Relaxed crystal structures

Cs4Pr6OsI13 (C2/m), relaxed in r2SCAN+rVV10:
{"group": "C2/m", "cell": {"a": 14.42, "b": 13.8, "c": 12.381, "beta": 119.84}, "sites": [["Cs", "4g", 0, 0.2854, 0], ["Cs", "4i", 0.3223, 0, 0.2096], ["Pr", "4i", 0.0101, 0, 0.7271], ["Pr", "8j", 0.1601, 0.1451, 0.5854], ["Os", "2c", 0, 0, 0.5], ["I", "2a", 0, 0, 0], ["I", "4h", 0, 0.3301, 0.5], ["I", "4i", 0.3733, 0, 0.7244], ["I", "8j", 0.1664, 0.1669, 0.3262], ["I", "8j", 0.191, 0.1638, 0.8623]]}

PrOs2 (Fd-3m), relaxed in r2SCAN+rVV10:
{"group": "Fd-3m", "origin": 2, "cell": {"a": 7.674}, "sites": [["Pr", "8b", 0.375, 0.375, 0.375], ["Os", "16c", 0, 0, 0]]}

PrOs2 (P63/mmc), relaxed in r2SCAN+rVV10:
{"group": "P6_3/mmc", "cell": {"a": 5.329, "c": 9.172}, "sites": [["Pr", "4f", "1/3", "2/3", 0.0646], ["Os", "2a", 0, 0, 0], ["Os", "6h", 0.8307, 0.6614, 0.25]]}

PrOs2 (Ama2), relaxed in r2SCAN+rVV10:
{"group": "Ama2", "cell": {"a": 9.111, "b": 9.286, "c": 5.364}, "sites": [["Pr", "8c", 0.0645, 0.1662, 0], ["Os", "4a", 0, 0, 0.4855], ["Os", "4b", 0.25, 0.1686, 0.5112], ["Os", "4b", 0.25, 0.4067, 0.2843], ["Os", "4b", 0.25, 0.4225, 0.7754]]}

Pr2Os3 (Immm), relaxed in r2SCAN+rVV10:
{"group": "Immm", "cell": {"a": 4.574, "b": 4.994, "c": 9.549}, "sites": [["Pr", "4j", 0.5, 0, 0.3104], ["Os", "2a", 0, 0, 0], ["Os", "4h", 0, 0.2418, 0.5]]}

Pr2Os2I (P63/mmc), relaxed in r2SCAN+rVV10:
{"group": "P6_3/mmc", "cell": {"a": 4.251, "c": 17.82}, "sites": [["Pr", "4e", 0, 0, 0.1099], ["Os", "4f", "1/3", "2/3", -0.0108], ["I", "2c", "1/3", "2/3", 0.25]]}
